Relaxed surfaces of Ca2Ir5Ga2 (R-3m)

Miller indices refer to the conventional cell with roughly a = 5.5 Å, c = 35.9 Å. A slab's termination, or an adsorbate's site, needn't be the most stable one. Unless it was free, the lattice is the bulk crystal's, which may come from another functional.

A (10-11) slab (24 Ca, 24 Ga and 60 Ir atoms), relaxed in r2SCAN with the first 46 atoms held:
108
Lattice="10.9421 0 0 -2.7355 12.1457 0 0 0 29.1135" pbc="T T F"
Ca 2.736 5.906 11.751
Ca 8.207 5.906 11.751
Ir 0 4.554 11.962
Ir 5.471 4.554 11.962
Ca 2.736 2.419 12.208
Ca 8.207 2.419 12.208
Ir 0 0.616 12.444
Ir 5.471 0.616 12.444
Ca 0 10.959 12.681
Ca 5.471 10.959 12.681
Ir 2.736 8.824 12.926
Ir 8.207 8.824 12.926
Ca 0 7.472 13.138
Ca 5.471 7.472 13.138
Ga 0 2.759 13.756
Ga 5.471 2.759 13.756
Ir 1.338 4.855 14.26
Ir 4.133 4.855 14.26
Ir 6.809 4.855 14.26
Ir 9.604 4.855 14.26
Ga 2.736 10.963 14.273
Ga 8.207 10.963 14.273
Ir 1.368 0.924 14.793
Ir 4.103 0.924 14.793
Ir 6.839 0.924 14.793
Ir 9.574 0.924 14.793
Ir 2.736 6.997 14.793
Ir 8.207 6.997 14.793
Ga 2.736 3.031 15.313
Ga 8.207 3.031 15.313
Ir -1.338 9.139 15.326
Ir 1.338 9.139 15.326
Ir 4.133 9.139 15.326
Ir 6.809 9.139 15.326
Ga 0 11.235 15.83
Ga 5.471 11.235 15.83
Ca 0 6.522 16.448
Ca 5.471 6.522 16.448
Ir 2.736 5.17 16.66
Ir 8.207 5.17 16.66
Ca 0 3.035 16.906
Ca 5.471 3.035 16.906
Ir 2.736 1.232 17.142
Ir 8.207 1.232 17.142
Ca 2.736 11.575 17.379
Ca 8.207 11.575 17.379
Ca -0.003 1.94 7.754
Ir -0.179 12.109 7.838
Ir 5.653 12.105 7.838
Ca 8.202 10.274 8.069
Ca 2.75 10.589 8.146
Ir -0.033 8.279 8.333
Ir 5.5 8.314 8.33
Ca 8.212 6.648 8.414
Ca 2.728 6.728 8.437
Ga 2.913 2.204 8.822
Ga 8.028 2.197 8.828
Ga -0.001 10.343 9.621
Ga 5.478 10.364 9.634
Ir 9.496 4.148 9.667
Ir 1.446 4.156 9.661
Ir 4.011 4.235 9.732
Ir 6.927 4.228 9.739
Ir 1.343 0.324 10.022
Ir 9.599 0.339 10.03
Ir 5.473 6.387 10.035
Ir 4.065 0.297 10.116
Ir 6.874 0.305 10.126
Ir -0.004 6.346 10.056
Ga 5.462 2.356 10.483
Ir -1.421 8.467 10.61
Ir 1.408 8.477 10.61
Ir 4.055 8.505 10.605
Ir 6.897 8.493 10.607
Ga 0.009 2.379 10.69
Ga 8.21 10.643 11.129
Ga 2.728 10.622 11.157
Ir -0.003 9.429 17.603
Ir 5.472 9.447 17.604
Ca 8.204 8.047 17.779
Ca 2.737 8.069 17.764
Ga 8.205 3.373 18.398
Ga 2.735 3.39 18.658
Ir 1.377 5.503 18.915
Ir 4.095 5.502 18.914
Ir 6.884 5.473 18.958
Ir 9.527 5.474 18.956
Ga 0.021 11.619 19.22
Ga 5.45 11.686 19.232
Ir 1.28 1.485 19.341
Ir 4.198 1.491 19.341
Ir 6.763 1.598 19.442
Ir 9.647 1.59 19.431
Ir -0.013 7.61 19.494
Ir 5.481 7.616 19.48
Ir 1.469 9.711 19.848
Ir 4.021 9.728 19.848
Ir -1.47 9.76 19.827
Ir 6.916 9.775 19.829
Ga 0.143 3.602 20.068
Ga 5.325 3.609 20.084
Ga 2.759 11.809 20.506
Ga 8.183 11.829 20.522
Ca 2.739 7.094 21.086
Ir -0.147 5.74 21.228
Ir 5.623 5.753 21.227
Ca 8.206 7.349 21.178
Ca 8.209 3.748 21.28

A (10-11) slab (12 Ca, 12 Ga and 30 Ir atoms), relaxed in r2SCAN with the first 22 atoms held:
54
Lattice="5.4711 0 0 -2.7355 12.1457 0 0 0 28.868" pbc="T T F"
Ca 2.736 5.906 11.751
Ir 0 4.554 11.962
Ca 2.736 2.419 12.208
Ir 0 0.616 12.444
Ca 0 10.959 12.681
Ir 2.736 8.824 12.926
Ca 0 7.472 13.138
Ga 0 2.759 13.756
Ir 1.338 4.855 14.261
Ir 4.133 4.855 14.261
Ga 2.736 10.963 14.273
Ir 1.368 0.924 14.793
Ir 4.103 0.924 14.793
Ir 2.736 6.997 14.793
Ga 2.736 3.031 15.313
Ir -1.338 9.139 15.326
Ir 1.338 9.139 15.326
Ga 0 11.235 15.83
Ca 0 6.522 16.448
Ir 2.736 5.17 16.66
Ca 0 3.035 16.906
Ir 2.736 1.232 17.142
Ca -0.001 1.826 7.768
Ir -0.001 12.141 7.792
Ca 2.734 10.269 8.135
Ir -0.001 8.303 8.328
Ca 2.735 6.657 8.438
Ga 2.736 2.21 8.893
Ga 0 10.371 9.603
Ir 1.43 4.176 9.685
Ir 4.041 4.176 9.683
Ir 0 6.374 10.048
Ir 1.385 0.329 10.072
Ir 4.085 0.33 10.073
Ir -1.414 8.498 10.609
Ir 1.413 8.498 10.609
Ga -0.001 2.377 10.687
Ga 2.735 10.641 11.141
Ca 2.735 11.502 17.36
Ir -0.001 9.438 17.6
Ca 2.735 8.041 17.773
Ga 2.735 3.38 18.702
Ir 1.392 5.481 18.912
Ir 4.08 5.48 18.912
Ga -0.001 11.599 19.216
Ir 1.277 1.479 19.341
Ir 4.193 1.478 19.34
Ir -0.001 7.607 19.489
Ir -1.463 9.699 19.854
Ir 1.462 9.7 19.855
Ga 0 3.572 20.06
Ga 2.736 11.782 20.513
Ca 2.736 7.094 21.121
Ir 0.002 5.748 21.184

A (01-12) slab (12 Ca, 12 Ga and 30 Ir atoms), relaxed in r2SCAN with the first 18 atoms held:
54
Lattice="5.4711 0 0 0 12.45 0 0 0 28.0991" pbc="T T F"
Ir 1.397 0.836 12.145
Ir 4.074 0.836 12.145
Ca 2.736 3.683 12.093
Ir 0 5.015 12.407
Ga 0 11.199 12.432
Ca 2.736 7.084 12.985
Ir 0 2.619 13.447
Ir 0 8.844 13.447
Ca 2.736 10.603 13.908
Ir 0 0.222 14.486
Ga 0 6.488 14.461
Ir 1.397 4.401 14.748
Ir 4.074 4.401 14.748
Ca 2.736 1.554 14.8
Ga 0 10.333 15.47
Ir 1.368 8.243 15.738
Ir 4.103 8.243 15.738
Ga 2.736 6.152 16.006
Ca 0 4.699 7.469
Ga 2.736 12.302 7.73
Ir 1.261 1.911 7.805
Ir 4.21 1.911 7.805
Ir 2.736 6.221 7.929
Ca 0 8.296 8.496
Ir 2.736 3.808 8.868
Ir 2.736 10.149 8.867
Ca 0 11.98 9.379
Ga 2.736 7.735 9.844
Ir 2.736 1.44 9.972
Ir 1.332 5.608 10.129
Ir 4.139 5.608 10.129
Ca 0 2.803 10.314
Ga 2.736 11.529 10.895
Ir 1.351 9.448 11.101
Ir 4.12 9.448 11.101
Ga 0 7.346 11.447
Ca 0 2.464 16.621
Ir 1.322 12.089 16.779
Ir 4.149 12.089 16.779
Ir 2.736 3.819 16.98
Ga 2.736 9.978 16.982
Ca 0 5.828 17.537
Ir 2.736 7.661 18.007
Ir 2.736 1.399 18.064
Ca 0 9.357 18.437
Ir 2.736 11.355 18.989
Ir 1.282 3.259 19.169
Ir 4.189 3.259 19.169
Ga 2.736 5.281 19.333
Ca 0 0.454 19.509
Ir 1.262 7.128 20.124
Ir 4.209 7.128 20.124
Ga 2.736 9.208 20.177
Ga 0 4.968 20.563

A (11-29) slab (20 Ca, 20 Ga and 50 Ir atoms), relaxed in r2SCAN with the first 23 atoms held:
90
Lattice="9.4761 0 0 -1.5794 14.573 0 0 0 26.3757" pbc="T T F"
Ca 3.159 5.543 11.314
Ir -0.034 1.738 12.031
Ir 7.931 6.673 12.084
Ir 3.159 11.492 12.058
Ca 4.738 2.868 12.801
Ir 7.124 0.984 13.137
Ca 7.897 12.995 13.082
Ir 2.386 0.951 13.186
Ir 1.579 3.435 13.188
Ir 0.773 5.92 13.19
Ir 5.511 5.886 13.239
Ga 0 8.337 13.218
Ga 6.317 8.282 13.18
Ir 0.79 10.722 13.188
Ir 5.528 10.722 13.188
Ga 1.579 13.107 13.158
Ga 4.738 13.162 13.196
Ca 3.159 8.449 13.294
Ca 7.897 4.003 13.574
Ir 4.704 0.197 14.292
Ir 3.193 5.133 14.345
Ir 7.897 9.952 14.318
Ca 0 1.327 15.062
Ir 0.008 4.665 7.865
Ca 4.562 5.81 8.227
Ga 3.227 1.549 8.482
Ga 6.293 1.625 8.559
Ga -0.003 11.337 8.611
Ga 6.333 11.364 8.579
Ca 0.021 1.604 8.667
Ir 7.301 3.942 8.744
Ir 2.261 3.908 8.789
Ir 1.486 6.473 8.811
Ir 0.883 9.055 8.808
Ca 3.159 11.534 8.841
Ir 0.793 13.863 8.771
Ir 5.516 13.882 8.763
Ir 5.476 9.11 8.863
Ca 7.943 7.154 8.977
Ir 7.897 13.025 9.603
Ir 4.707 3.245 9.652
Ir 3.225 8.168 9.722
Ca 0 4.452 10.69
Ga 7.924 0.045 10.928
Ca 4.742 0.053 10.86
Ir 2.361 2.497 10.882
Ir 7.158 2.494 10.948
Ir 6.331 4.981 10.88
Ir 5.51 7.416 10.904
Ir 0.826 12.272 10.909
Ir 5.477 12.278 10.917
Ga 1.571 0.096 10.958
Ir 0.784 7.44 11.018
Ga 1.61 9.819 10.978
Ga 4.723 9.845 11.026
Ca 7.908 10.065 11.063
Ca 3.141 11.343 15.313
Ga 6.333 11.603 15.346
Ga -0.03 11.625 15.396
Ir 0.797 14.003 15.358
Ir 6.3 1.884 15.492
Ir 0.808 4.377 15.509
Ir 5.484 4.405 15.458
Ga 1.599 6.776 15.452
Ga 4.686 6.837 15.477
Ca 7.899 6.795 15.527
Ir 0.696 9.163 15.481
Ir 5.645 9.153 15.469
Ir 5.542 14.026 15.469
Ca 3.169 2.423 15.689
Ir 7.948 3.535 16.671
Ir 7.831 13.265 16.672
Ir 3.137 8.329 16.864
Ca 3.119 14.272 17.397
Ir 5.569 12.318 17.506
Ir 1.684 0.38 17.572
Ir 0.922 2.943 17.594
Ir 5.335 2.917 17.636
Ir 0.634 7.698 17.609
Ir 5.667 7.699 17.601
Ca 7.89 10.029 17.635
Ir 0.713 12.376 17.559
Ca 3.155 5.287 17.743
Ga 1.59 10.086 17.795
Ga 4.68 10.068 17.804
Ga -0.044 5.228 17.937
Ga 6.388 5.165 17.871
Ca 8.093 1.032 18.165
Ir 3.162 2.188 18.516
Ir 7.88 7.016 18.557

A (10-14) slab (12 Ca, 12 Ga and 30 Ir atoms), relaxed in r2SCAN with the first 21 atoms held:
54
Lattice="5.4711 0 0 0 13.599 0 0 0 27.5122" pbc="T T F"
Ca 0 0.322 11.611
Ir 0 3.467 11.706
Ga 2.736 10.253 11.751
Ir 1.368 8.096 11.991
Ir 4.103 8.096 11.991
Ga 0 5.94 12.23
Ir 2.736 12.726 12.276
Ca 2.736 2.272 12.371
Ca 0 10.807 13.244
Ga 2.736 6.733 13.598
Ir 1.397 4.591 13.849
Ir 4.074 4.591 13.849
Ir 0 2.397 14.089
Ir 2.736 9.197 14.089
Ir 1.397 0.204 14.329
Ir 4.074 0.204 14.329
Ga 2.736 11.661 14.58
Ca 0 7.586 14.934
Ca 2.736 2.523 15.806
Ir 2.736 5.668 15.902
Ga 0 12.454 15.947
Ga 0 8.047 7.476
Ir 2.736 1.407 7.663
Ga 2.736 3.832 7.916
Ir 1.494 6.077 7.98
Ir 3.977 6.077 7.98
Ca 0 0.088 8.132
Ir 0 10.391 8.271
Ca 2.736 8.734 9.019
Ga 0 4.479 9.144
Ir 1.327 2.405 9.69
Ir 4.144 2.405 9.69
Ir 2.736 0.227 9.904
Ir 0 6.995 9.95
Ir 1.419 11.595 10.038
Ir 4.052 11.595 10.038
Ga 0 9.494 10.481
Ca 2.736 5.364 10.743
Ir 1.333 10.283 16.198
Ir 4.138 10.283 16.198
Ga 2.736 8.154 16.398
Ir 0 1.309 16.48
Ca 0 4.427 16.497
Ca 2.736 13.194 17.385
Ir 1.311 6.754 17.936
Ir 4.16 6.754 17.936
Ga 0 8.904 17.937
Ir 2.736 4.519 18.192
Ir 0 11.493 18.255
Ir 1.367 2.357 18.426
Ir 4.104 2.357 18.426
Ca 2.736 9.903 18.879
Ga 0 0.221 18.979
Ca 0 4.636 19.759

A (01-15) slab (12 Ca, 12 Ga and 30 Ir atoms), relaxed in r2SCAN with the first 20 atoms held:
54
Lattice="5.4711 0 0 2.7355 14.4008 0 0 0 26.867" pbc="T T F"
Ca 5.471 2.931 11.433
Ca 5.471 8.752 11.472
Ga 2.736 12.445 12.005
Ir 2.736 9.914 12.194
Ir 1.368 0.111 12.416
Ir 4.103 0.111 12.416
Ir 2.736 7.311 12.416
Ir 2.736 4.709 12.639
Ga 2.736 2.178 12.828
Ca 5.471 5.871 13.361
Ca 5.471 11.692 13.4
Ga 5.471 1.368 14.185
Ir 4.133 8.587 14.217
Ir 6.809 8.587 14.217
Ir 2.736 13.213 14.398
Ir 1.397 3.438 14.578
Ir 4.074 3.438 14.578
Ga 2.736 10.657 14.61
Ca 2.736 0.333 15.395
Ca 2.736 6.153 15.434
Ca 2.736 11.48 7.574
Ga 2.736 0.603 7.903
Ir 5.471 12.584 8.329
Ir 1.268 2.591 8.607
Ir 4.203 2.591 8.607
Ir 5.471 9.834 8.626
Ga 5.471 4.795 8.67
Ir 5.471 7.383 8.901
Ca 2.736 8.364 9.339
Ca 2.736 14.38 9.541
Ga 2.736 4.048 10.033
Ir 4.08 11.193 10.247
Ir 6.862 11.193 10.247
Ir 2.736 1.407 10.448
Ir 1.339 6.028 10.635
Ir 4.132 6.028 10.635
Ga 5.471 13.285 10.667
Ga 5.471 9.846 15.962
Ir 5.471 7.354 16.108
Ir 5.471 4.724 16.413
Ir 4.111 11.877 16.391
Ir 6.831 11.877 16.391
Ir 5.471 2.198 16.637
Ga 2.736 13.976 16.696
Ca 2.736 8.953 17.266
Ca 2.736 3.4 17.55
Ir 1.458 6.197 18.021
Ir 4.013 6.197 18.021
Ir 1.434 0.749 18.251
Ir 4.037 0.749 18.251
Ir 5.471 10.524 18.332
Ga 5.471 13.069 18.251
Ga 5.471 8.13 18.745
Ca 2.736 12.115 19.124

A (10-17) slab (24 Ca, 24 Ga and 60 Ir atoms), relaxed in r2SCAN:
108
Lattice="10.9421 0 0 -2.7355 16.3477 0 0 0 25.4909" pbc="T T F"
Ga 0 13.448 7.335
Ga 5.462 13.795 7.542
Ir 5.46 16.232 7.697
Ca -0.004 9.321 7.784
Ca 5.469 9.322 7.764
Ga -0.044 3.567 8.413
Ga 5.499 3.564 8.42
Ir -0.006 6.056 8.571
Ir 5.478 6.05 8.588
Ir -1.408 11.889 8.602
Ir 1.404 11.886 8.605
Ir 4.097 11.89 8.593
Ir 6.838 11.892 8.59
Ca 2.765 14.884 8.801
Ca 8.167 14.873 8.797
Ir 6.856 1.574 9.137
Ir 9.544 1.567 9.125
Ir 1.47 1.719 9.339
Ir 3.996 1.712 9.338
Ir 2.741 9.876 9.365
Ir 8.198 9.879 9.357
Ca 8.198 4.544 9.701
Ca 2.745 4.674 9.693
Ir 4.034 7.705 9.947
Ir 6.912 7.699 9.929
Ir 9.503 7.687 9.948
Ga -0.002 15.945 9.936
Ir 1.434 7.687 9.962
Ga 5.468 15.863 10.044
Ir 0 13.427 10.131
Ir 5.469 13.33 10.214
Ga -0.009 5.81 10.942
Ca -0.002 10.292 10.939
Ca 5.474 10.276 10.946
Ir 0.14 3.238 10.981
Ir 5.378 3.255 10.991
Ga 5.477 5.847 10.967
Ga -0.041 0.734 11.064
Ga 5.502 0.747 11.076
Ca 2.721 12.396 11.216
Ca 8.221 12.392 11.213
Ir 2.738 9.334 11.884
Ir 8.207 9.326 11.879
Ir 4.047 15.038 11.914
Ir 6.892 15.033 11.912
Ir -1.397 15.055 11.902
Ir 1.396 15.058 11.904
Ca 8.204 1.919 12.037
Ga 2.749 6.84 11.997
Ga 8.192 6.828 11.977
Ca 2.749 1.853 12.189
Ir 1.368 4.806 12.745
Ir 6.839 4.806 12.745
Ir 9.547 4.775 12.707
Ir 0 12.98 12.745
Ir 5.471 12.98 12.745
Ir 4.131 4.838 12.784
Ca -0.013 7.76 13.302
Ga -0.014 2.773 13.494
Ga 5.485 2.784 13.514
Ca 5.474 7.694 13.454
Ir -0.003 0.279 13.607
Ir 5.471 0.286 13.612
Ir -1.396 10.903 13.587
Ir 1.397 10.906 13.588
Ir 4.05 10.928 13.579
Ir 6.895 10.923 13.577
Ca 2.722 13.568 14.278
Ca 8.221 13.564 14.275
Ga 2.777 8.879 14.427
Ga 8.176 8.866 14.415
Ga 2.744 3.803 14.549
Ga 8.201 3.765 14.523
Ir 2.596 6.375 14.51
Ir 8.299 6.358 14.5
Ca 5.469 15.684 14.544
Ca 0.002 15.669 14.551
Ir 5.473 12.63 15.277
Ga 5.474 10.097 15.447
Ir 0 12.533 15.36
Ir 1.301 1.925 15.529
Ir 4.175 1.926 15.543
Ir 9.644 1.908 15.544
Ir 6.766 1.913 15.562
Ga 0.002 10.015 15.555
Ca -0.01 4.939 15.798
Ca 5.48 5.068 15.79
Ir 2.744 16.082 16.134
Ir 8.201 16.085 16.126
Ir -1.261 7.9 16.153
Ir 1.265 7.894 16.152
Ir 4.133 8.046 16.366
Ir 6.822 8.039 16.353
Ca 2.775 11.088 16.694
Ca 8.177 11.077 16.69
Ir 2.742 3.556 16.92
Ir 8.2 3.562 16.903
Ir -1.404 14.074 16.886
Ir 1.408 14.071 16.889
Ir 4.104 14.069 16.901
Ir 6.845 14.071 16.898
Ga 2.78 6.046 17.078
Ga 8.179 6.049 17.071
Ca 2.74 0.292 17.707
Ca 8.209 0.291 17.727
Ir 5.482 9.728 17.793
Ga 5.48 12.166 17.949
Ga 0 12.513 18.156

A (01-18) slab (16 Ca, 16 Ga and 40 Ir atoms), relaxed in r2SCAN with the first 29 atoms held:
72
Lattice="5.4711 0 0 0 17.4546 0 0 0 28.6477" pbc="T T F"
Ga 0 1.504 11.722
Ir 2.736 10.184 11.722
Ir 0 4.042 12.095
Ir 2.736 12.769 12.095
Ga 0 6.579 12.469
Ir 2.736 15.354 12.469
Ca 0 11.152 12.688
Ga 2.736 0.407 12.86
Ir 1.397 8.506 13.321
Ir 4.074 8.506 13.321
Ca 2.736 5.296 13.412
Ir 1.368 2.327 13.73
Ir 4.103 2.327 13.73
Ca 0 16.812 14.048
Ir 1.338 13.602 14.139
Ir 4.133 13.602 14.139
Ga 0 4.247 14.6
Ca 2.736 10.956 14.772
Ir 0 6.754 14.991
Ga 2.736 15.529 14.991
Ir 2.736 0.612 15.364
Ir 0 9.339 15.364
Ga 2.736 3.149 15.738
Ir 0 11.924 15.738
Ca 2.736 7.722 15.957
Ga 0 14.432 16.129
Ir 1.338 5.076 16.59
Ir 4.133 5.076 16.59
Ca 0 1.867 16.681
Ca 0 6.208 7.762
Ir 1.432 2.989 7.886
Ir 4.039 2.989 7.886
Ca 2.736 0.274 8.138
Ga 2.736 5.032 8.384
Ir 0 13.593 8.715
Ir 2.736 7.573 8.879
Ir 0 16.009 9.023
Ir 0 1.189 9.122
Ga 2.736 10.019 9.054
Ca 2.736 14.427 9.395
Ga 0 3.79 9.674
Ir 1.333 11.867 10.06
Ir 4.138 11.867 10.06
Ca 0 8.916 10.244
Ir 1.374 5.791 10.451
Ir 4.097 5.791 10.451
Ca 2.736 2.774 10.724
Ir 1.402 17.026 10.877
Ir 4.069 17.026 10.877
Ga 2.736 7.693 11.329
Ca 0 14.346 11.542
Ir 1.438 16.248 17.051
Ir 4.033 16.248 17.051
Ca 2.736 13.256 17.262
Ir 1.407 10.17 17.374
Ir 4.065 10.17 17.374
Ga 2.736 0.846 17.806
Ca 0 7.632 18.112
Ir 2.736 3.461 18.309
Ga 0 11.933 18.392
Ir 2.736 6.05 18.499
Ir 0 14.707 18.712
Ir 2.736 8.479 18.78
Ga 0 17.163 18.997
Ca 0 4.347 19.334
Ir 1.329 1.686 19.596
Ir 4.142 1.686 19.596
Ga 2.736 10.882 19.62
Ca 2.736 15.847 19.936
Ir 1.472 13.016 20.059
Ir 3.999 13.016 20.059
Ga 0 14.444 21.408

A (0001) slab (4 Ca, 4 Ga and 10 Ir atoms), relaxed in r2SCAN with the first 8 atoms held:
18
Lattice="5.4711 0 0 -2.7355 4.7381 0 0 0 26.9959" pbc="T T F"
Ca 0 3.159 11.283
Ga 2.736 1.579 11.418
Ga 0 0 11.485
Ir 1.397 0.807 13.431
Ir 4.074 0.807 13.431
Ir 2.736 3.125 13.431
Ca 0 3.159 14.799
Ir 0 0 15.486
Ga 0 0 7.563
Ca 0 3.159 7.956
Ir 1.397 0.807 9.46
Ir 4.074 0.807 9.46
Ir 2.736 3.125 9.46
Ca 2.736 1.579 16.309
Ir 0 1.666 17.463
Ir -1.293 3.905 17.463
Ir 1.293 3.905 17.463
Ga 0 0 19.274

A (0 1 -1 11) slab (16 Ca, 16 Ga and 40 Ir atoms), relaxed in r2SCAN with the first 32 atoms held:
72
Lattice="5.4711 0 0 2.7355 21.1387 0 0 0 25.6236" pbc="T T F"
Ir 2.736 2.232 10.79
Ir 1.397 9.13 11.007
Ir 4.074 9.13 11.007
Ga 2.736 19.694 10.97
Ca 5.471 6.417 11.223
Ca 2.736 12.315 11.414
Ir 2.736 4.728 11.559
Ir 4.103 15.298 11.559
Ir 6.839 15.298 11.559
Ca 5.471 18.281 11.704
Ca 5.471 3.039 11.894
Ir 1.397 0.327 12.11
Ir 4.074 0.327 12.11
Ga 5.471 10.901 12.147
Ir 2.736 7.225 12.328
Ga 2.736 17.06 12.715
Ir 5.471 13.351 12.909
Ga 2.736 9.641 13.102
Ir 2.736 19.477 13.489
Ir 1.338 5.236 13.707
Ir 4.133 5.236 13.707
Ga 5.471 15.8 13.67
Ca 2.736 2.523 13.923
Ca 5.471 8.421 14.113
Ir 5.471 0.834 14.258
Ir 4.103 11.404 14.258
Ir 6.839 11.404 14.258
Ca 2.736 14.387 14.403
Ca 5.471 20.284 14.594
Ga 2.736 7.007 14.847
Ir 4.074 17.572 14.81
Ir 6.868 17.572 14.81
Ga 2.736 17.628 7.586
Ir 2.736 0 7.694
Ga 2.736 2.423 8.179
Ir 5.471 6.059 8.338
Ca 2.736 10.211 8.412
Ir 4.042 12.898 8.568
Ir 6.9 12.898 8.568
Ca 5.471 16.409 8.825
Ir 4.068 19.292 8.838
Ir 6.874 19.292 8.838
Ca 5.471 1.111 9.01
Ir 5.471 8.391 9.016
Ca 2.736 6.746 9.12
Ir 1.317 4.117 9.413
Ir 4.154 4.117 9.413
Ga 2.736 14.829 9.397
Ir 5.471 10.962 9.531
Ir 2.736 17.227 10.135
Ga 5.471 20.955 10.065
Ga 5.471 13.499 10.429
Ir 5.471 3.364 15.09
Ga 5.471 13.231 15.372
Ir 2.736 9.518 15.724
Ga 5.471 5.682 15.932
Ir 5.471 15.734 16.287
Ir 1.44 1.392 16.367
Ir 4.031 1.392 16.367
Ga 2.736 11.902 16.403
Ca 2.736 4.388 16.682
Ca 2.736 19.927 16.704
Ir 1.278 7.594 16.789
Ir 4.193 7.594 16.789
Ir 5.471 18.295 16.804
Ca 5.471 10.504 17.035
Ir 4.059 13.786 17.263
Ir 6.883 13.786 17.263
Ca 2.736 16.468 17.405
Ir 5.471 20.607 17.525
Ga 5.471 2.929 17.682
Ga 2.736 8.891 18.285

A (11-26) slab (20 Ca, 20 Ga and 50 Ir atoms), relaxed in r2SCAN with the first 32 atoms held:
90
Lattice="9.4761 0 0 3.1587 13.2271 0 0 0 27.0772" pbc="T T F"
Ir 7.124 3.034 11.273
Ca 4.738 0.524 11.602
Ga 7.897 0.648 11.659
Ga 1.579 0.708 11.686
Ir 7.931 7.352 11.7
Ir 5.528 11.53 12.095
Ir 10.266 11.53 12.095
Ir 9.442 2.48 12.491
Ga 6.317 9.124 12.505
Ga 9.476 9.185 12.532
Ca 3.159 9.308 12.589
Ir 10.249 6.799 12.918
Ir 5.511 6.774 12.972
Ca 4.738 3.726 13.057
Ir 1.579 4.351 13.341
Ir 7.897 10.964 13.341
Ca 7.897 4.976 13.625
Ir 7.124 1.927 13.71
Ir 2.386 1.902 13.763
Ca 3.159 12.62 14.093
Ga 6.317 12.743 14.149
Ir 3.193 6.221 14.19
Ga 9.476 12.804 14.177
Ir 5.528 10.398 14.586
Ir 10.266 10.398 14.586
Ir 4.704 1.349 14.982
Ga 11.056 7.993 14.995
Ga 4.738 8.053 15.023
Ca 7.897 8.177 15.079
Ir 5.511 5.667 15.409
Ca 9.476 2.594 15.547
Ir 10.249 5.643 15.463
Ca 3.166 11.02 7.621
Ga 6.428 11.265 7.572
Ga 9.401 11.258 7.612
Ir 9.465 4.651 7.861
Ca 4.551 5.838 8.038
Ir 5.487 9.134 8.132
Ir 10.351 9.09 8.078
Ir 10.957 6.569 8.529
Ca 7.937 7.265 8.546
Ir 7.896 13.035 8.478
Ga 3.228 1.771 8.92
Ir 2.246 4.077 8.918
Ir 7.295 4.106 8.862
Ga 6.246 1.827 9.016
Ca 9.482 1.827 9.224
Ir 3.214 8.384 9.189
Ir 5.602 12.686 9.603
Ir 10.21 12.703 9.585
Ir 4.698 3.61 9.928
Ga 4.715 10.312 10.119
Ga 11.081 10.271 10.083
Ca 7.907 10.375 10.204
Ir 5.491 7.88 10.436
Ir 10.273 7.922 10.53
Ir 3.161 12.221 10.561
Ca 9.46 4.922 10.707
Ir 6.312 5.485 10.808
Ir 2.368 3.034 11.216
Ca 3.159 6.071 11.161
Ir 6.31 3.21 15.876
Ca 3.171 3.8 15.984
Ir 3.155 9.768 16
Ir 2.382 0.772 16.161
Ir 7.132 0.808 16.24
Ca 7.875 11.382 16.554
Ga 11.057 11.613 16.589
Ga 4.717 11.654 16.623
Ir 7.935 5.09 16.747
Ir 5.398 9.203 17.129
Ir 10.399 9.193 17.12
Ir 9.419 0.291 17.543
Ga 6.387 6.83 17.678
Ca 3.138 6.929 17.703
Ir 5.333 4.557 17.821
Ir 10.384 4.577 17.757
Ga 9.386 6.884 17.773
Ca 4.698 1.396 18.14
Ir 1.672 2.118 18.157
Ir 7.884 8.838 18.491
Ir 5.429 12.839 18.617
Ir 10.336 12.825 18.567
Ca 8.063 2.861 18.651
Ir 3.171 4.022 18.844
Ca 3.152 10.506 19.127
Ga 6.332 10.687 19.248
Ga 9.375 10.738 19.273
Ir 5.47 8.369 19.462
Ir 10.306 8.468 19.497
